Relaxed point defects in CaNiAs2 (Cmcm)

Each is one defect in a periodic cell, named by the atoms that it adds and removes. Nearby atoms may have rearranged, and its site needn't be the most stable one. Unless it was free, the lattice is the bulk crystal's, which may come from another functional.

One interstitial H atom (As16Ca8HNi8), relaxed in r2SCAN with the lattice free:
33
Lattice="-2.0813 7.9237 -4.4741 2.0754 -7.854 13.5528 6.2716 7.9636 0.0596" pbc="T T T"
As 4.214 8.587 -1.053
As -0.002 4.09 -1.037
Ni 4.188 10.911 -1.032
Ca 2.132 6.34 -0.929
Ca 0.024 1.694 1.133
As 2.124 3.958 1.178
Ni 4.226 5.046 1.213
Ni 0.022 5.07 1.223
As 4.246 7.373 1.222
As 2.086 0.558 3.263
Ni 2.117 2.852 3.266
As 0.051 4.081 3.457
As 4.167 4.095 3.472
Ca 2.119 6.317 3.454
Ca 6.271 6.313 3.479
As 4.183 8.621 3.489
H 2.119 2.616 4.813
As 2.116 -0.514 5.707
Ca 0.028 1.742 5.675
Ca 4.203 1.757 5.687
As 6.303 3.953 5.714
Ni 4.204 5.07 5.737
As 4.209 7.399 5.743
As 2.124 4.059 5.982
As 2.101 0.72 7.984
Ni 6.308 3.017 7.979
As 4.228 4.153 8.042
Ca 6.302 6.362 7.985
Ni 2.11 3.044 8.083
As 2.134 -0.592 10.145
Ni 2.113 -2.896 10.181
Ca 4.206 1.755 10.226
As 6.293 3.97 10.253
